Relaxed structures: F-43m YNiSb(110) on Pnma MoO3(100)

3 cells of YNiSb(110) on 6 of MoO3(100), with [1-1-2] along [001]; the film is strained by +1.2% and +0.9% in the plane and −0.6% along its normal. The learned potential PET-MAD placed the film on the substrate, for up to three pairs of terminations. DFT then relaxed up to 6 Å on each side of the interface, with the rest of the substrate held and the rest of the film rigid, and the same atoms of each slab alone.

The interface (36 Mo, 30 Ni, 108 O, 30 Sb and 30 Y atoms), relaxed in r2SCAN+rVV10:
234
Lattice="0 7.8029 0 -11.0606 0 0 0 0 56" pbc="T T F"
O -10.141 0.112 7.284
O -6.455 0.112 7.284
O -2.768 0.112 7.284
O -10.141 4.014 7.284
O -6.455 4.014 7.284
O -2.768 4.014 7.284
Mo -10.141 0.282 8.941
Mo -6.454 0.282 8.941
Mo -2.768 0.282 8.941
Mo -10.141 4.184 8.941
Mo -6.454 4.184 8.941
Mo -2.768 4.184 8.941
O -10.143 2.015 9.157
O -6.456 2.015 9.157
O -2.769 2.015 9.157
O -10.143 5.917 9.157
O -6.456 5.917 9.157
O -2.769 5.917 9.157
O -8.299 3.886 9.482
O -4.612 3.886 9.482
O -0.925 3.886 9.482
O -8.299 7.787 9.482
O -4.612 7.787 9.482
O -0.925 7.787 9.482
O -10.143 0.001 11.319
O -6.456 0.001 11.319
O -2.77 0.001 11.319
O -10.143 3.903 11.319
O -6.456 3.903 11.319
O -2.77 3.903 11.319
O -8.3 1.88 11.618
O -4.614 1.88 11.618
O -0.927 1.88 11.618
O -8.3 5.781 11.618
O -4.614 5.781 11.618
O -0.927 5.781 11.618
Mo -8.297 3.609 11.846
Mo -4.61 3.609 11.846
Mo -0.923 3.609 11.846
Mo -8.297 7.51 11.846
Mo -4.61 7.51 11.846
Mo -0.923 7.51 11.846
O -8.296 3.767 13.511
O -4.609 3.767 13.511
O -0.922 3.767 13.511
O -8.296 7.669 13.511
O -4.609 7.669 13.511
O -0.922 7.669 13.511
O -10.139 1.817 14.106
O -6.452 1.817 14.106
O -2.765 1.817 14.106
O -10.139 5.718 14.106
O -6.452 5.718 14.106
O -2.765 5.718 14.106
Mo -10.139 1.651 15.772
Mo -6.452 1.651 15.772
Mo -2.765 1.651 15.772
Mo -10.139 5.553 15.772
Mo -6.452 5.553 15.772
Mo -2.765 5.553 15.772
O -10.139 3.819 15.995
O -6.452 3.819 15.995
O -2.765 3.819 15.995
O -10.139 7.721 15.995
O -6.452 7.721 15.995
O -2.765 7.721 15.995
O -8.296 1.95 16.302
O -4.609 1.95 16.302
O -0.922 1.95 16.302
O -8.296 5.852 16.302
O -4.609 5.852 16.302
O -0.922 5.852 16.302
O -10.139 1.951 18.123
O -6.452 1.951 18.123
O -2.765 1.951 18.123
O -10.139 5.853 18.123
O -6.452 5.853 18.123
O -2.765 5.853 18.123
O -8.296 0.082 18.431
O -4.609 0.082 18.431
O -0.922 0.082 18.431
O -8.296 3.984 18.431
O -4.609 3.984 18.431
O -0.922 3.984 18.431
Mo -8.296 2.25 18.654
Mo -4.609 2.25 18.654
Mo -0.922 2.25 18.654
Mo -8.296 6.152 18.654
Mo -4.609 6.152 18.654
Mo -0.922 6.152 18.654
O -8.296 2.085 20.32
O -4.609 2.085 20.32
O -0.922 2.085 20.32
O -8.296 5.986 20.32
O -4.609 5.986 20.32
O -0.922 5.986 20.32
O -10.139 0.134 20.914
O -6.452 0.134 20.914
O -2.765 0.134 20.914
O -10.139 4.035 20.914
O -6.452 4.035 20.914
O -2.765 4.035 20.914
Mo -10.114 0.006 22.57
Mo -6.441 0.024 22.567
Mo -2.746 0.313 22.576
Mo -10.149 3.904 22.57
Mo -6.457 3.91 22.572
Mo -2.748 4.194 22.572
O -2.703 2.1 22.731
O -10.07 2.103 22.821
O -6.532 2.102 22.821
O -10.131 6.011 22.825
O -6.439 6.022 22.823
O -2.734 5.998 22.806
O -4.63 0.232 23.203
O -4.611 3.972 23.174
O -0.885 4.01 23.24
O -8.283 0.123 23.331
O -0.833 0.183 23.296
O -8.32 4.127 23.271
O -2.789 3.828 24.839
O -2.755 0.355 24.875
O -6.402 4.043 24.995
O -4.472 5.981 24.996
O -10.192 4.094 25.213
O -8.377 2.118 25.29
Mo -8.273 4.178 25.343
O -1.108 5.898 25.311
Mo -8.238 0.16 25.401
Mo -4.584 3.842 25.399
Mo -4.48 7.664 25.42
Mo -0.947 7.78 25.436
O -10.152 0.023 25.511
O -6.3 0.132 25.483
Mo -0.993 3.999 25.471
O -8.184 6.054 25.477
O -0.745 1.982 25.753
O -4.619 2.105 25.788
Y -9.862 2.147 26.973
O -4.406 4.543 27.048
O -8.48 3.964 27.202
O -4.234 7.351 27.249
O -1.285 4.02 27.328
O -1.378 7.398 27.302
O -8.142 0.689 27.381
Y -2.654 5.731 28.018
Y -6.191 0.102 28.213
Ni -1.723 2.656 28.78
Ni -5.451 4.881 28.789
Ni -9.084 7.58 28.833
Sb -7.984 5.216 28.874
Sb -0.479 0.331 29.014
Sb -4.262 2.57 28.972
Sb -8.135 1.11 30.841
Ni -5.378 1.091 30.832
Ni -9.047 3.747 30.833
Sb -0.74 3.778 30.822
Sb -4.461 6.326 30.76
Ni -1.664 6.415 30.757
Y -2.643 1.124 30.999
Y -6.313 3.652 30.965
Y -10.002 6.274 30.963
Y -2.596 5.062 33.041
Y -9.966 2.436 33.06
Ni -1.657 2.488 33.114
Sb -8.123 5.03 33.124
Ni -5.341 5.04 33.107
Ni -9.031 7.65 33.119
Y -6.28 7.616 33.075
Sb -0.746 7.648 33.13
Sb -4.44 2.437 33.152
Sb -8.123 1.133 35.309
Ni -5.358 1.139 35.31
Y -2.6 1.13 35.309
Ni -9.044 3.74 35.31
Y -6.287 3.731 35.309
Sb -0.75 3.734 35.309
Y -9.974 6.332 35.309
Sb -4.437 6.335 35.309
Ni -1.671 6.341 35.31
Y -9.974 2.43 37.528
Sb -4.437 2.434 37.527
Ni -1.671 2.44 37.529
Sb -8.123 5.035 37.527
Ni -5.358 5.041 37.529
Y -2.6 5.031 37.528
Ni -9.044 7.642 37.529
Y -6.287 7.633 37.528
Sb -0.75 7.636 37.527
Sb -8.123 1.133 39.746
Ni -5.358 1.139 39.748
Y -2.6 1.13 39.747
Ni -9.044 3.74 39.748
Y -6.287 3.731 39.747
Sb -0.75 3.734 39.746
Y -9.974 6.332 39.747
Sb -4.437 6.335 39.746
Ni -1.671 6.341 39.748
Y -9.974 2.43 41.965
Sb -4.437 2.434 41.965
Ni -1.671 2.44 41.967
Sb -8.123 5.035 41.965
Ni -5.358 5.041 41.967
Y -2.6 5.031 41.965
Ni -9.044 7.642 41.967
Y -6.287 7.633 41.965
Sb -0.75 7.636 41.965
Sb -8.123 1.133 44.184
Ni -5.358 1.139 44.185
Y -2.6 1.13 44.184
Ni -9.044 3.74 44.185
Y -6.287 3.731 44.184
Sb -0.75 3.734 44.184
Y -9.974 6.332 44.184
Sb -4.437 6.335 44.184
Ni -1.671 6.341 44.185
Y -9.978 2.421 46.397
Sb -4.434 2.442 46.419
Ni -1.683 2.418 46.406
Sb -8.121 5.043 46.419
Ni -5.37 5.019 46.406
Y -2.604 5.022 46.397
Ni -9.057 7.62 46.406
Y -6.291 7.623 46.397
Sb -0.747 7.644 46.419
Ni -5.396 1.081 48.437
Ni -9.083 3.682 48.437
Ni -1.709 6.283 48.437
Y -2.58 1.16 48.62
Y -6.267 3.761 48.62
Y -9.954 6.362 48.62
Sb -8.085 1.184 48.686
Sb -0.711 3.785 48.686
Sb -4.398 6.386 48.686

The strained slab of F-43m YNiSb(110) alone (30 Ni, 30 Sb and 30 Y atoms), relaxed in r2SCAN+rVV10:
90
Lattice="0 7.8029 0 -11.0606 0 0 0 0 33.6" pbc="T T F"
Y -9.905 2.375 6.844
Sb -4.356 2.401 6.765
Sb -8.043 5.002 6.765
Y -2.531 4.976 6.844
Y -6.218 7.577 6.844
Sb -0.669 7.603 6.765
Ni -1.631 2.343 7.04
Ni -5.318 4.944 7.04
Ni -9.005 7.545 7.04
Ni -5.343 1.014 9.038
Sb -8.059 1.077 9.021
Y -2.55 1.052 9.038
Ni -9.03 3.615 9.038
Y -6.237 3.653 9.038
Sb -0.686 3.678 9.021
Ni -1.657 6.216 9.038
Y -9.924 6.254 9.038
Sb -4.373 6.279 9.021
Y -9.925 2.351 11.249
Y -2.551 4.952 11.249
Y -6.238 7.553 11.249
Sb -4.389 2.358 11.256
Ni -1.611 2.377 11.263
Sb -8.076 4.959 11.256
Ni -5.298 4.978 11.263
Ni -8.984 7.579 11.263
Sb -0.703 7.56 11.256
Sb -8.07 1.065 13.463
Ni -5.304 1.071 13.464
Y -2.547 1.061 13.463
Ni -8.991 3.672 13.464
Y -6.234 3.662 13.463
Sb -0.696 3.666 13.463
Y -9.92 6.263 13.463
Sb -4.383 6.267 13.463
Ni -1.617 6.273 13.464
Y -9.92 2.362 15.682
Sb -4.383 2.365 15.682
Ni -1.617 2.371 15.683
Sb -8.07 4.966 15.682
Ni -5.304 4.972 15.683
Y -2.547 4.963 15.682
Ni -8.991 7.573 15.683
Y -6.234 7.564 15.682
Sb -0.696 7.567 15.682
Sb -8.07 1.065 17.901
Ni -5.304 1.071 17.902
Y -2.547 1.061 17.901
Ni -8.991 3.672 17.902
Y -6.234 3.662 17.901
Sb -0.696 3.666 17.901
Y -9.92 6.263 17.901
Sb -4.383 6.267 17.901
Ni -1.617 6.273 17.902
Y -9.92 2.362 20.12
Sb -4.383 2.365 20.119
Ni -1.617 2.371 20.121
Sb -8.07 4.966 20.119
Ni -5.304 4.972 20.121
Y -2.547 4.963 20.12
Ni -8.991 7.573 20.121
Y -6.234 7.564 20.12
Sb -0.696 7.567 20.119
Sb -8.07 1.065 22.338
Ni -5.304 1.071 22.34
Y -2.547 1.061 22.339
Ni -8.991 3.672 22.34
Y -6.234 3.662 22.339
Sb -0.696 3.666 22.338
Y -9.92 6.263 22.339
Sb -4.383 6.267 22.338
Ni -1.617 6.273 22.34
Ni -1.63 2.349 24.56
Y -9.925 2.352 24.551
Sb -4.38 2.373 24.573
Sb -8.067 4.974 24.573
Ni -5.317 4.95 24.56
Y -2.551 4.953 24.551
Ni -9.004 7.551 24.56
Y -6.238 7.554 24.551
Sb -0.693 7.575 24.573
Ni -5.342 1.012 26.591
Ni -9.029 3.613 26.591
Ni -1.655 6.214 26.591
Sb -8.031 1.116 26.841
Y -2.526 1.091 26.775
Y -6.213 3.692 26.775
Sb -0.658 3.717 26.841
Y -9.9 6.293 26.775
Sb -4.345 6.318 26.841
